Relaxed point defects in Co2Sn3Se3 (R-3)

Each is one defect in a periodic cell, named by the atoms that it adds and removes. Nearby atoms may have rearranged, and its site needn't be the most stable one. Unless it was free, the lattice is the bulk crystal's, which may come from another functional.

One Se vacancy (Co16Se23Sn24, charge -2, atomic moments summing to 2.1 μB), relaxed in r2SCAN:
63
Lattice="6.1776 -3.5666 10.0518 -6.1776 -3.5666 10.0518 0 -7.1333 -10.0518" pbc="T T T"
Co 0.013 -7.128 -6.394
Sn 1.056 -8.862 -4.936
Sn -2.021 -7.133 -4.945
Sn 0.986 -5.344 -4.936
Se -2.083 -9.425 -3.45
Se 3.036 -7.779 -3.435
Se 0.965 -10.1 -1.581
Se -3.08 -6.46 -1.568
Se 2.09 -4.862 -1.535
Co 3.091 -8.951 -1.38
Co -3.091 -8.876 -1.367
Co 0.049 -3.552 -1.404
Sn -1.053 -5.388 -0.126
Sn -0.946 -8.9 -0.034
Sn 2.039 -7.201 0.071
Sn 3.406 -10.16 0.743
Sn 0.977 -2.901 0.847
Sn -4.141 -8.401 0.862
Co -0.047 -7.054 1.385
Se -0.921 -11.256 1.59
Se -4.064 -10.565 2.51
Se 5.051 -8.969 2.46
Se -2.09 -7.257 2.537
Se 0.912 -5.253 2.522
Se -0.93 -1.869 2.507
Se 2.102 -11.855 3.423
Se 3.097 -2.911 3.468
Co -3.113 -5.363 3.648
Co 3.043 -5.334 3.64
Co 0.015 -10.782 3.668
Sn 2.68 -7.848 3.975
Sn -1.957 -9.398 4.202
Sn -0.978 -4.226 4.176
Sn 0.971 -9.972 5.811
Sn -3.011 -6.512 5.89
Sn 2.009 -4.863 5.863
Co -3.067 -8.944 6.431
Co 3.107 -8.855 6.393
Co -0.035 -3.565 6.411
Se 5.205 -7.719 6.571
Se -0.934 -8.989 7.519
Se 2.083 -7.003 7.518
Se -1.146 -5.387 7.513
Se 4.084 -3.709 7.517
Se 0.94 -12.424 7.573
Se -5 -5.306 7.556
Co 0.001 -7.121 8.688
Sn -0.944 -11.343 9.173
Sn 4.152 -5.889 9.166
Sn -3.162 -4.167 9.207
Sn 1.057 -8.855 10.142
Sn -2.033 -7.187 10.143
Sn 0.981 -5.326 10.139
Co -0.028 -10.691 11.433
Co 3.13 -5.369 11.417
Co -3.064 -5.312 11.441
Se 3.037 -7.767 11.62
Se -2.079 -9.442 11.653
Se 0.959 -10.102 13.503
Sn -1.021 -8.959 14.992
Sn 2.013 -7.048 14.977
Sn -1.067 -5.436 15.01
Co -0.007 -7.163 16.458

One Se vacancy (Co16Se23Sn24, charge +1, atomic moments summing to 0.9 μB), relaxed in r2SCAN:
63
Lattice="6.1776 -3.5666 10.0518 -6.1776 -3.5666 10.0518 0 -7.1333 -10.0518" pbc="T T T"
Co -0.013 -7.121 -6.402
Sn 1.034 -8.859 -4.935
Sn -2.025 -7.193 -4.929
Sn 0.978 -5.343 -4.943
Se 3.026 -7.761 -3.452
Se -2.093 -9.454 -3.444
Se 0.959 -10.098 -1.578
Se -3.058 -6.481 -1.579
Se 2.089 -4.858 -1.549
Co -3.095 -8.876 -1.375
Co 3.092 -8.942 -1.404
Co 0.045 -3.565 -1.407
Sn -1.056 -5.398 -0.122
Sn -0.947 -8.895 -0.046
Sn 2.042 -7.166 0.033
Sn 3.42 -10.191 0.686
Sn 0.972 -2.893 0.843
Sn -4.156 -8.416 0.86
Co -0.042 -7.061 1.406
Se -4.086 -10.571 2.509
Se 5.015 -8.959 2.473
Se -2.095 -7.246 2.543
Se 0.908 -5.262 2.545
Se -0.936 -1.871 2.501
Se 2.09 -11.846 3.404
Co -3.119 -5.362 3.634
Co 3.053 -5.328 3.626
Co -0.005 -10.783 3.675
Sn -2.024 -9.422 4.175
Sn 3.018 -7.714 4.208
Sn -0.985 -4.227 4.178
Sn 0.943 -10.042 5.876
Sn -3.009 -6.507 5.886
Sn 2.001 -4.848 5.873
Co -3.07 -8.941 6.424
Co 3.085 -8.898 6.407
Co -0.045 -3.566 6.417
Se 5.202 -7.721 6.571
Se -0.942 -8.984 7.519
Se 2.077 -7.014 7.528
Se -1.152 -5.389 7.517
Se -5.022 -5.305 7.55
Se 4.079 -3.706 7.504
Se 0.954 -12.419 7.57
Co -0.001 -7.128 8.68
Sn -0.951 -11.331 9.167
Sn 4.15 -5.89 9.152
Sn -3.169 -4.17 9.2
Sn 1.05 -8.856 10.144
Sn -2.031 -7.18 10.136
Sn 0.976 -5.33 10.135
Co -0.041 -10.703 11.436
Co 3.136 -5.378 11.409
Co -3.068 -5.312 11.441
Se -2.082 -9.439 11.621
Se 3.05 -7.776 11.604
Se -0.932 -4.149 11.657
Se 0.96 -10.107 13.491
Se -3.066 -6.476 13.515
Sn -0.964 -8.909 14.959
Sn 2.023 -7.041 14.97
Sn -1.1 -5.409 15.032
Co -0.003 -7.138 16.443

One Se vacancy (Co16Se23Sn24, charge -1, atomic moments summing to 1 μB), relaxed in r2SCAN:
63
Lattice="6.1776 -3.5666 10.0518 -6.1776 -3.5666 10.0518 0 -7.1333 -10.0518" pbc="T T T"
Co 0.009 -7.123 -6.398
Sn -2.023 -7.142 -4.951
Sn 1.053 -8.861 -4.934
Sn 0.986 -5.343 -4.938
Se -2.087 -9.428 -3.452
Se 3.034 -7.783 -3.437
Se 0.96 -10.1 -1.575
Se -3.051 -6.46 -1.594
Se 2.099 -4.865 -1.534
Co 3.086 -8.951 -1.376
Co -3.092 -8.866 -1.379
Co 0.048 -3.58 -1.395
Sn -1.05 -5.411 -0.117
Sn -0.946 -8.89 -0.041
Sn 2.055 -7.184 0.066
Sn 3.411 -10.168 0.739
Sn 0.98 -2.891 0.849
Sn -4.139 -8.401 0.863
Co -0.023 -7.056 1.408
Se -0.922 -11.246 1.597
Se -4.064 -10.561 2.514
Se 5.042 -8.96 2.466
Se -2.086 -7.242 2.54
Se 0.906 -5.236 2.529
Se -0.927 -1.865 2.506
Se 2.102 -11.862 3.42
Se 3.105 -2.919 3.466
Co -3.117 -5.361 3.648
Co 3.034 -5.337 3.633
Co 0.017 -10.786 3.671
Sn 2.686 -7.839 3.958
Sn -1.954 -9.396 4.204
Sn -0.987 -4.219 4.183
Sn 0.955 -9.979 5.823
Sn -3.013 -6.515 5.892
Sn 2.003 -4.864 5.863
Co -3.069 -8.948 6.432
Co 3.095 -8.862 6.387
Co -0.038 -3.565 6.415
Se 5.193 -7.717 6.556
Se -0.937 -8.991 7.523
Se 2.082 -7.007 7.521
Se -1.149 -5.386 7.514
Se 4.078 -3.711 7.52
Se 0.941 -12.425 7.57
Se -5.016 -5.322 7.564
Co 0.002 -7.122 8.687
Sn -0.944 -11.346 9.172
Sn 4.156 -5.888 9.159
Sn -3.166 -4.161 9.205
Sn 1.058 -8.856 10.141
Sn -2.026 -7.18 10.148
Sn 0.982 -5.325 10.141
Co -0.028 -10.693 11.433
Co 3.138 -5.375 11.415
Co -3.059 -5.302 11.441
Se -2.078 -9.438 11.648
Se 3.059 -7.775 11.615
Se 0.955 -10.1 13.502
Sn -1.021 -8.947 14.982
Sn 2.007 -7.049 14.979
Sn -1.069 -5.438 15.016
Co -0.01 -7.168 16.465

One Se vacancy (Co16Se23Sn24, charge -3, atomic moments summing to 1.1 μB), relaxed in r2SCAN:
63
Lattice="6.1776 -3.5666 10.0518 -6.1776 -3.5666 10.0518 0 -7.1333 -10.0518" pbc="T T T"
Co 0.024 -7.131 -6.399
Sn -2.026 -7.129 -4.961
Sn 1.06 -8.86 -4.936
Sn 0.998 -5.351 -4.941
Se -2.079 -9.416 -3.452
Se -0.972 -4.16 -3.484
Se 3.027 -7.779 -3.427
Se 0.966 -10.099 -1.583
Se 2.091 -4.861 -1.529
Co 3.088 -8.957 -1.377
Co -3.087 -8.881 -1.369
Co 0.048 -3.548 -1.403
Sn -1.059 -5.387 -0.135
Sn -0.95 -8.9 -0.028
Sn 2.038 -7.218 0.086
Sn 3.358 -10.135 0.779
Sn 0.975 -2.896 0.848
Sn -4.137 -8.394 0.858
Co -0.054 -7.044 1.377
Se -0.909 -11.254 1.612
Se -4.056 -10.556 2.504
Se 5.069 -8.968 2.457
Se -2.095 -7.258 2.529
Se 0.91 -5.251 2.519
Se -0.936 -1.865 2.507
Se 2.075 -11.841 3.415
Se 3.096 -2.911 3.463
Co 3.04 -5.325 3.639
Co -0.008 -10.843 3.693
Co -3.109 -5.359 3.651
Sn 2.693 -7.852 3.942
Sn -1.904 -9.384 4.224
Sn -0.979 -4.222 4.176
Sn 0.962 -9.968 5.78
Sn -3.005 -6.516 5.884
Sn 2.012 -4.863 5.86
Co -3.067 -8.944 6.437
Co 3.103 -8.857 6.381
Co -0.032 -3.564 6.409
Se -0.927 -9.006 7.527
Se 2.083 -7.004 7.513
Se -1.144 -5.387 7.509
Se 4.086 -3.712 7.525
Se 0.941 -12.433 7.579
Se -5.001 -5.307 7.556
Se 3.094 -10.026 8.468
Co 0.001 -7.121 8.686
Sn -0.94 -11.365 9.182
Sn 4.148 -5.884 9.175
Sn -3.161 -4.167 9.208
Sn 1.055 -8.855 10.14
Sn -2.031 -7.185 10.142
Sn 0.979 -5.327 10.142
Co -0.025 -10.684 11.432
Co 3.125 -5.366 11.42
Co -3.062 -5.31 11.436
Se 3.038 -7.769 11.621
Se -2.079 -9.437 11.654
Se 0.963 -10.093 13.502
Sn -1.024 -8.958 14.99
Sn 2.013 -7.04 14.971
Sn -1.075 -5.437 15.025
Co -0.005 -7.17 16.458

One interstitial Co atom (Co17Se24Sn24, charge +1, atomic moments summing to 2 μB), loosely relaxed in r2SCAN:
65
Lattice="6.1776 -3.5666 10.0518 -6.1776 -3.5666 10.0518 0 -7.1333 -10.0518" pbc="T T T"
Co 0.004 -7.109 -6.387
Sn -2.062 -7.208 -4.953
Sn 0.993 -5.323 -4.932
Sn 0.911 -8.704 -4.683
Se -0.978 -4.18 -3.47
Se 3.064 -7.781 -3.438
Se 0.967 -10.134 -1.55
Se -3.039 -6.486 -1.56
Se 2.082 -4.832 -1.589
Co 3.072 -8.954 -1.381
Co -3.119 -8.887 -1.384
Co 0.012 -3.573 -1.449
Sn -0.977 -8.92 -0.099
Sn 2.023 -7.09 -0.086
Sn -1.036 -5.396 -0.079
Sn 0.946 -2.714 0.604
Sn 3.163 -10.085 0.858
Sn -4.154 -8.423 0.864
Co -0.005 -7.152 1.368
Se -0.932 -1.652 2.305
Se 1.15 -8.89 2.53
Se 5.022 -8.944 2.502
Se -2.093 -7.279 2.503
Se -4.051 -10.554 2.557
Se 0.971 -5.35 2.638
Co 0.914 -2.847 3.161
Co 0.037 -10.707 3.637
Co -3.102 -5.408 3.641
Co 3.112 -5.371 3.654
Sn -2.005 -9.414 4.175
Sn 2.999 -7.776 4.176
Sn -0.971 -4.388 4.255
Sn 0.959 -10.046 5.892
Sn -2.989 -6.54 5.89
Sn 2.046 -4.835 5.893
Co -3.049 -8.955 6.418
Co 3.097 -8.912 6.412
Co -0.049 -3.579 6.45
Se -2.122 -2.345 6.601
Se -0.938 -9.014 7.537
Se 2.065 -7.03 7.516
Se -1.155 -5.408 7.542
Se -5.025 -5.316 7.513
Se 4.091 -3.694 7.544
Se 0.937 -12.408 7.556
Co -0.009 -7.147 8.691
Sn 4.093 -5.887 9.141
Sn -0.963 -11.384 9.204
Sn -3.182 -4.17 9.179
Sn -2.043 -7.223 10.147
Sn 1.067 -8.874 10.152
Sn 0.95 -5.368 10.153
Co -0.034 -10.714 11.442
Co 3.084 -5.39 11.414
Co -3.096 -5.329 11.442
Se -2.088 -9.489 11.628
Se 3.076 -7.789 11.628
Se -0.971 -4.157 11.626
Se 0.971 -10.122 13.494
Se -2.921 -6.569 13.451
Se 2.083 -4.833 13.49
Sn -0.955 -8.951 14.995
Sn 2.014 -7.099 14.967
Sn -1.043 -5.394 15.006
Co -0.003 -7.143 16.444

One interstitial Co atom (Co17Se24Sn24, charge +3, atomic moments summing to 4.1 μB), loosely relaxed in r2SCAN:
65
Lattice="6.1776 -3.5666 10.0518 -6.1776 -3.5666 10.0518 0 -7.1333 -10.0518" pbc="T T T"
Co -0.029 -7.104 -6.4
Sn 0.971 -5.287 -4.966
Sn -2.064 -7.164 -4.938
Sn 0.819 -8.759 -4.822
Se -2.113 -9.46 -3.446
Se 2.794 -7.689 -3.351
Se -0.964 -4.167 -3.433
Se -3.051 -6.482 -1.567
Se 2.099 -4.799 -1.574
Co 3.067 -8.972 -1.425
Co -3.12 -8.878 -1.389
Co 0.044 -3.568 -1.392
Sn -0.969 -8.904 -0.113
Sn 2.036 -7.077 -0.077
Sn -1.054 -5.423 -0.105
Sn 3.152 -10.084 0.878
Sn -4.159 -8.422 0.864
Sn 0.959 -2.891 0.85
Co 0.003 -7.132 1.374
Se -0.944 -11.23 1.547
Se 5.022 -8.954 2.474
Se 1.166 -8.841 2.527
Se -2.09 -7.268 2.51
Se 0.946 -5.255 2.499
Se -0.94 -1.849 2.478
Se -4.09 -10.568 2.553
Co 0.077 -10.652 3.596
Co -3.111 -5.393 3.622
Co 3.064 -5.316 3.636
Sn -0.981 -4.224 4.126
Sn -2.022 -9.432 4.168
Sn 3.019 -7.765 4.156
Sn 1.821 -5.028 5.788
Sn 0.967 -9.994 5.877
Sn -2.979 -6.515 5.866
Co 3.27 -2.811 5.857
Co -3.059 -8.927 6.41
Co 3.103 -8.871 6.419
Co -0.069 -3.6 6.42
Se 0.959 -12.363 7.527
Se -0.949 -8.999 7.507
Se 2.069 -7.029 7.538
Se -1.177 -5.402 7.544
Se -5.016 -5.316 7.543
Se 4.272 -3.657 7.755
Se 0.948 -3.037 8.496
Co -0.008 -7.141 8.677
Sn -0.958 -11.338 9.155
Sn 4.136 -5.94 9.226
Sn -3.194 -4.175 9.193
Sn 1.053 -8.869 10.145
Sn -2.045 -7.218 10.115
Sn 0.966 -5.361 10.148
Co -0.052 -10.71 11.429
Co 3.115 -5.388 11.437
Co -3.038 -5.329 11.504
Se -2.095 -9.483 11.612
Se 3.048 -7.792 11.613
Se -2.92 -6.571 13.446
Se 0.95 -10.1 13.476
Se 2.129 -4.792 13.485
Sn -0.772 -5.43 14.821
Sn -0.972 -8.981 15.033
Sn 2.059 -7.092 14.977
Co -0.001 -7.126 16.455

One interstitial Co atom (Co17Se24Sn24, charge -1), relaxed in r2SCAN:
65
Lattice="6.1776 -3.5666 10.0518 -6.1776 -3.5666 10.0518 0 -7.1333 -10.0518" pbc="T T T"
Co -0.033 -7.02 -6.387
Sn -2.032 -7.19 -4.926
Sn 0.984 -5.313 -4.93
Sn 0.851 -8.791 -4.839
Se 3.015 -7.81 -3.496
Se -0.973 -4.159 -3.452
Se 2.087 -4.822 -1.59
Se 0.963 -10.127 -1.541
Se -3.028 -6.477 -1.549
Co -3.128 -8.879 -1.38
Co 3.07 -8.948 -1.395
Co 0.028 -3.556 -1.429
Sn -0.983 -8.928 -0.091
Sn 2.02 -7.09 -0.099
Sn -1.009 -5.382 -0.062
Sn 0.981 -2.725 0.668
Sn 3.18 -10.087 0.846
Sn -4.155 -8.421 0.87
Co 0.002 -7.167 1.362
Se -3.077 -4.215 1.588
Se -0.873 -1.667 2.388
Se -4.058 -10.55 2.55
Se 1.155 -8.896 2.527
Se 5.008 -8.916 2.48
Se -2.094 -7.27 2.505
Se 0.964 -5.409 2.661
Co 0.853 -3.082 3.109
Co 0.038 -10.706 3.64
Co -3.098 -5.394 3.648
Co 3.111 -5.388 3.651
Sn -2.018 -9.423 4.164
Sn 3.004 -7.777 4.185
Sn -0.954 -4.378 4.285
Sn 0.965 -10.047 5.888
Sn -2.99 -6.543 5.882
Sn 2.007 -4.829 5.871
Co -3.055 -8.962 6.409
Co 3.099 -8.906 6.425
Co -0.076 -3.597 6.503
Se -2.128 -2.354 6.609
Se 0.931 -12.402 7.549
Se -0.94 -9.013 7.532
Se 2.081 -7.017 7.529
Se -5.022 -5.306 7.516
Se 4.091 -3.691 7.543
Se -1.171 -5.421 7.563
Co 0.001 -7.152 8.701
Sn -0.973 -11.363 9.192
Sn 4.132 -5.863 9.172
Sn -3.187 -4.164 9.186
Sn 1.081 -8.865 10.157
Sn -2.027 -7.195 10.158
Sn 0.979 -5.368 10.16
Co -0.032 -10.698 11.431
Co 3.117 -5.388 11.433
Co -3.049 -5.295 11.403
Se -2.089 -9.477 11.621
Se -0.948 -4.154 11.626
Se -2.991 -6.571 13.41
Se 0.968 -10.093 13.483
Se 2.097 -4.821 13.5
Sn -0.964 -8.937 14.988
Sn 2.019 -7.092 14.969
Sn -1.082 -5.399 14.989
Co -0.007 -7.135 16.432

One interstitial Co atom (Co17Se24Sn24, charge -3), loosely relaxed in r2SCAN:
65
Lattice="6.1776 -3.5666 10.0518 -6.1776 -3.5666 10.0518 0 -7.1333 -10.0518" pbc="T T T"
Co -0.024 -7.073 -6.378
Sn 1.04 -8.849 -4.945
Sn -2.045 -7.202 -4.922
Sn 0.957 -5.296 -4.936
Se 2.108 -4.848 -1.665
Se 0.942 -10.102 -1.608
Co 0.086 -3.628 -1.454
Co -3.168 -8.853 -1.412
Co 3.053 -8.933 -1.424
Sn -1.054 -8.954 -0.106
Sn 1.99 -7.081 -0.141
Sn -1.084 -5.363 -0.141
Sn 3.196 -10.081 0.818
Sn -4.29 -8.486 0.809
Sn 1.129 -3.103 0.783
Co 0.486 -0.755 1.123
Co -0.033 -7.13 1.328
Se 1.123 -8.862 2.503
Se 5.001 -8.927 2.477
Se -2.1 -7.238 2.489
Se -4.074 -10.547 2.559
Se 0.91 -5.314 2.552
Se -0.99 -1.82 2.577
Se 3.099 -2.911 3.463
Co 0.017 -10.687 3.601
Co -3.104 -5.352 3.594
Co 3.038 -5.318 3.621
Sn 2.98 -7.748 4.135
Sn -1.968 -9.356 4.16
Sn -0.967 -4.245 4.176
Sn 0.945 -10.025 5.844
Sn -2.927 -6.508 5.831
Sn 2.007 -4.895 5.889
Co -3.049 -8.946 6.355
Co 3.076 -8.896 6.365
Co -0.027 -3.555 6.383
Se -3.124 -11.338 6.549
Se 5.167 -7.694 6.595
Se -2.116 -2.348 6.609
Se 2.048 -7.025 7.445
Se -5.004 -5.364 7.44
Se -1.133 -5.422 7.431
Se 0.906 -12.375 7.487
Se -0.946 -9.012 7.5
Se 4.086 -3.694 7.516
Se 3.096 -10.029 8.455
Co -0.005 -7.144 8.616
Sn -0.986 -11.388 9.176
Sn -3.807 -4.027 9.414
Sn 4.853 -5.305 9.558
Sn 1.073 -5.375 10.039
Sn 1.045 -8.847 10.11
Sn -2.012 -7.085 10.068
Co -0.073 -10.669 11.414
Co 3.104 -5.358 11.457
Co -3.032 -5.323 11.455
Se -2.122 -9.41 11.578
Se 3.068 -7.739 11.561
Se -0.956 -4.174 11.562
Se 0.946 -10.071 13.459
Se 2.05 -4.803 13.493
Sn -1.067 -5.397 14.941
Sn -1.009 -8.911 14.957
Sn 2.018 -7.076 14.953
Co -0.015 -7.127 16.384

One interstitial Co atom (Co17Se24Sn24, charge +2, atomic moments summing to 1.1 μB), loosely relaxed in r2SCAN:
65
Lattice="6.1776 -3.5666 10.0518 -6.1776 -3.5666 10.0518 0 -7.1333 -10.0518" pbc="T T T"
Co 0.01 -7.174 -6.436
Sn -2.063 -7.224 -4.965
Sn 0.998 -5.351 -4.943
Sn 0.944 -8.749 -4.694
Se -0.973 -4.193 -3.489
Se -2.118 -9.473 -3.439
Se 3.063 -7.777 -3.428
Se -3.037 -6.488 -1.558
Se 2.086 -4.834 -1.596
Se 0.969 -10.133 -1.532
Co 0.014 -3.577 -1.475
Co 3.069 -8.95 -1.38
Co -3.118 -8.879 -1.38
Sn -0.974 -8.906 -0.088
Sn 2.027 -7.078 -0.079
Sn -1.036 -5.385 -0.085
Sn 0.967 -2.677 0.536
Sn 3.148 -10.076 0.861
Sn -4.154 -8.416 0.864
Co 0.001 -7.118 1.38
Se -0.921 -1.614 2.211
Se 1.149 -8.878 2.535
Se 5.017 -8.943 2.517
Se -2.092 -7.271 2.502
Se -4.028 -10.551 2.551
Se 0.942 -5.336 2.716
Co 0.864 -2.833 3.085
Se -5.206 -6.567 3.453
Co 0.036 -10.705 3.637
Co -3.104 -5.41 3.647
Co 3.095 -5.361 3.662
Sn -1.994 -9.402 4.176
Sn 2.994 -7.774 4.188
Sn -0.985 -4.417 4.318
Sn 0.962 -10.049 5.896
Sn -2.996 -6.547 5.895
Sn 2.055 -4.836 5.923
Co -3.048 -8.965 6.417
Co 3.107 -8.921 6.411
Co -0.047 -3.575 6.474
Se -0.938 -9.015 7.538
Se 2.065 -7.04 7.514
Se -5.024 -5.313 7.498
Se 0.933 -12.409 7.555
Se -1.152 -5.411 7.551
Se 4.096 -3.693 7.554
Co -0.005 -7.15 8.694
Sn 4.087 -5.9 9.124
Sn -0.961 -11.381 9.207
Sn -3.169 -4.166 9.169
Sn 1.07 -8.876 10.157
Sn -2.037 -7.231 10.151
Sn 0.958 -5.366 10.155
Co 3.105 -5.392 11.419
Co -3.096 -5.33 11.448
Co -0.037 -10.717 11.456
Se -2.097 -9.486 11.642
Se 3.079 -7.793 11.631
Se -0.964 -4.157 11.625
Se -2.971 -6.558 13.463
Se 2.084 -4.83 13.487
Sn -0.959 -8.955 14.992
Sn 2.009 -7.097 14.964
Sn -1.048 -5.387 15.014
Co -0.007 -7.144 16.441

One interstitial Co atom (Co17Se24Sn24, charge -2, atomic moments summing to 1.1 μB), loosely relaxed in r2SCAN:
65
Lattice="6.1776 -3.5666 10.0518 -6.1776 -3.5666 10.0518 0 -7.1333 -10.0518" pbc="T T T"
Co -0.004 -7.094 -6.39
Sn 1.051 -8.858 -4.941
Sn -2.036 -7.191 -4.933
Sn 0.97 -5.31 -4.937
Se -2.107 -9.466 -3.451
Se 0.944 -10.106 -1.607
Se 2.109 -4.843 -1.649
Co 3.057 -8.941 -1.42
Co -3.154 -8.838 -1.42
Co 0.079 -3.631 -1.447
Sn -1.041 -8.958 -0.113
Sn 1.998 -7.087 -0.138
Sn -1.088 -5.387 -0.148
Sn 3.169 -10.07 0.829
Sn -4.24 -8.42 0.809
Sn 1.085 -3.113 0.797
Co 0.396 -0.659 1.074
Co -0.027 -7.14 1.328
Se 1.126 -8.875 2.493
Se 5.01 -8.923 2.482
Se -2.093 -7.247 2.493
Se 0.911 -5.32 2.549
Se -4.044 -10.519 2.559
Se -0.994 -1.874 2.613
Se 3.092 -2.911 3.458
Co 0.022 -10.69 3.595
Co -3.102 -5.364 3.596
Co 3.039 -5.319 3.618
Sn 2.973 -7.742 4.138
Sn -1.96 -9.356 4.178
Sn -0.965 -4.279 4.201
Sn 0.952 -10.028 5.843
Sn -2.934 -6.511 5.845
Sn 2.01 -4.891 5.893
Co -3.046 -8.948 6.376
Co 3.084 -8.886 6.362
Co -0.026 -3.557 6.39
Se -3.114 -11.344 6.555
Se 5.179 -7.697 6.591
Se 2.051 -7.02 7.448
Se -5.002 -5.358 7.447
Se -1.135 -5.416 7.439
Se 0.905 -12.364 7.476
Se -0.94 -9.022 7.51
Se 4.092 -3.694 7.515
Se 3.093 -10.021 8.442
Co -0.005 -7.139 8.616
Sn -0.979 -11.388 9.18
Sn -3.77 -4.002 9.385
Sn 4.753 -5.386 9.493
Sn 1.062 -5.37 10.041
Sn 1.041 -8.835 10.116
Sn -2.021 -7.077 10.068
Co -0.066 -10.664 11.422
Co 3.115 -5.355 11.453
Co -3.095 -5.304 11.45
Se -2.117 -9.403 11.578
Se 3.073 -7.75 11.565
Se -0.965 -4.185 11.566
Se 0.951 -10.082 13.472
Se 2.059 -4.802 13.492
Sn -1.059 -5.397 14.937
Sn -1.005 -8.913 14.958
Sn 2.024 -7.084 14.953
Co -0.012 -7.126 16.381

One interstitial Sn atom (Co16Se24Sn25, charge +2), relaxed in r2SCAN:
65
Lattice="6.1776 -3.5666 10.0518 -6.1776 -3.5666 10.0518 0 -7.1333 -10.0518" pbc="T T T"
Sn -0.024 -7.131 -9.248
Co 0.001 -7.132 -6.432
Sn 1.057 -8.87 -4.939
Sn -2.034 -7.186 -4.939
Sn 0.979 -5.341 -4.939
Se -2.086 -9.451 -3.461
Se 3.046 -7.784 -3.47
Se -0.963 -4.165 -3.459
Se 0.955 -10.112 -1.587
Se -3.051 -6.479 -1.575
Se 2.094 -4.818 -1.586
Co -3.103 -8.878 -1.398
Co 3.053 -8.936 -1.397
Co 0.037 -3.584 -1.404
Sn -0.964 -8.926 -0.103
Sn 2.018 -7.068 -0.104
Sn -1.061 -5.417 -0.104
Sn 3.025 -10.056 0.854
Sn -4.057 -8.299 0.852
Sn 1.021 -3.05 0.853
Co -0.002 -7.137 1.373
Se 4.981 -8.896 2.544
Se -2.063 -7.248 2.54
Se -4.018 -10.563 2.55
Se 1.119 -8.863 2.56
Se 0.936 -5.3 2.55
Se -0.956 -1.94 2.557
Co 0.045 -10.7 3.643
Co -3.1 -5.395 3.644
Co 3.051 -5.313 3.645
Sn -1.941 -9.375 4.235
Sn 2.893 -7.694 4.249
Sn -0.962 -4.34 4.241
Sn 0.972 -10.065 5.91
Sn -3.015 -6.521 5.905
Sn 2.041 -4.823 5.912
Co -3.058 -8.952 6.416
Co 3.101 -8.886 6.417
Co -0.039 -3.569 6.419
Se -0.937 -8.992 7.523
Se 2.081 -7.013 7.531
Se -1.145 -5.394 7.516
Se 4.085 -3.691 7.546
Se 0.941 -12.403 7.553
Se -5.029 -5.318 7.556
Co 0.002 -7.131 8.68
Sn -0.985 -11.326 9.165
Sn 4.134 -5.89 9.164
Sn -3.15 -4.188 9.169
Sn 1.058 -8.854 10.145
Sn -2.014 -7.19 10.147
Sn 0.97 -5.35 10.145
Co -0.033 -10.712 11.438
Co 3.128 -5.372 11.436
Co -3.081 -5.324 11.436
Se -2.09 -9.452 11.633
Se 3.055 -7.786 11.622
Se -0.96 -4.161 11.634
Se 0.965 -10.116 13.503
Se -3.06 -6.483 13.519
Se 2.095 -4.809 13.506
Sn -0.974 -8.921 14.985
Sn 2.025 -7.085 14.986
Sn -1.052 -5.41 14.986
Co -0.002 -7.139 16.453

One interstitial Sn atom (Co16Se24Sn25, charge +4), loosely relaxed in r2SCAN:
65
Lattice="6.1776 -3.5666 10.0518 -6.1776 -3.5666 10.0518 0 -7.1333 -10.0518" pbc="T T T"
Co -0.052 -7.053 -6.451
Sn 0.962 -5.245 -4.994
Sn 0.676 -8.643 -4.82
Se -2.081 -9.452 -3.446
Se -0.964 -4.168 -3.436
Se 2.731 -7.632 -3.245
Se -3.027 -6.48 -1.575
Se 2.107 -4.775 -1.56
Co -3.085 -8.859 -1.404
Co 0.056 -3.57 -1.406
Co 3.095 -8.907 -1.312
Sn -0.953 -8.9 -0.1
Sn -1.034 -5.422 -0.12
Sn 2.062 -7.029 -0.031
Sn 0.983 -2.84 0.82
Sn 3.102 -10.076 0.935
Sn -4.138 -8.414 0.86
Co 0.008 -7.118 1.387
Se -0.961 -11.244 1.539
Se 5.035 -8.922 2.437
Se 0.937 -5.213 2.436
Se -0.947 -1.809 2.441
Se -4.098 -10.576 2.512
Se 1.139 -8.846 2.544
Se -2.07 -7.259 2.531
Co 0.062 -10.678 3.598
Co -3.095 -5.385 3.625
Co 3.051 -5.344 3.615
Sn -0.989 -4.144 4.047
Sn -2.047 -9.462 4.14
Sn 3.075 -7.816 4.103
Sn 4.073 -10.737 5.081
Sn 1.474 -5.474 5.558
Sn 0.954 -10.011 5.87
Sn -2.954 -6.518 5.873
Sn 2.962 -3.164 6.075
Co -3.076 -8.953 6.422
Co 3.112 -8.884 6.414
Co -0.006 -3.608 6.391
Se 1.013 -12.328 7.503
Se -0.95 -8.974 7.497
Se 2.07 -7.077 7.538
Se -4.973 -5.329 7.519
Se -1.153 -5.402 7.555
Se 4.549 -3.541 8.087
Se 0.997 -3.043 8.525
Co 0.004 -7.144 8.675
Sn -0.917 -11.265 9.149
Sn -3.195 -4.146 9.173
Sn 4.166 -5.93 9.264
Sn 1.091 -8.858 10.147
Sn -2.021 -7.178 10.141
Sn 0.96 -5.367 10.164
Co -0.024 -10.682 11.433
Co -3.059 -5.28 11.409
Co 3.098 -5.394 11.453
Se -2.068 -9.455 11.612
Se 3.063 -7.792 11.615
Se -2.893 -6.54 13.344
Se 0.958 -10.067 13.48
Se 2.103 -4.812 13.493
Sn -0.79 -5.523 14.75
Sn -0.975 -8.998 15.048
Sn 2.08 -7.097 14.991
Co 0.057 -7.112 16.48
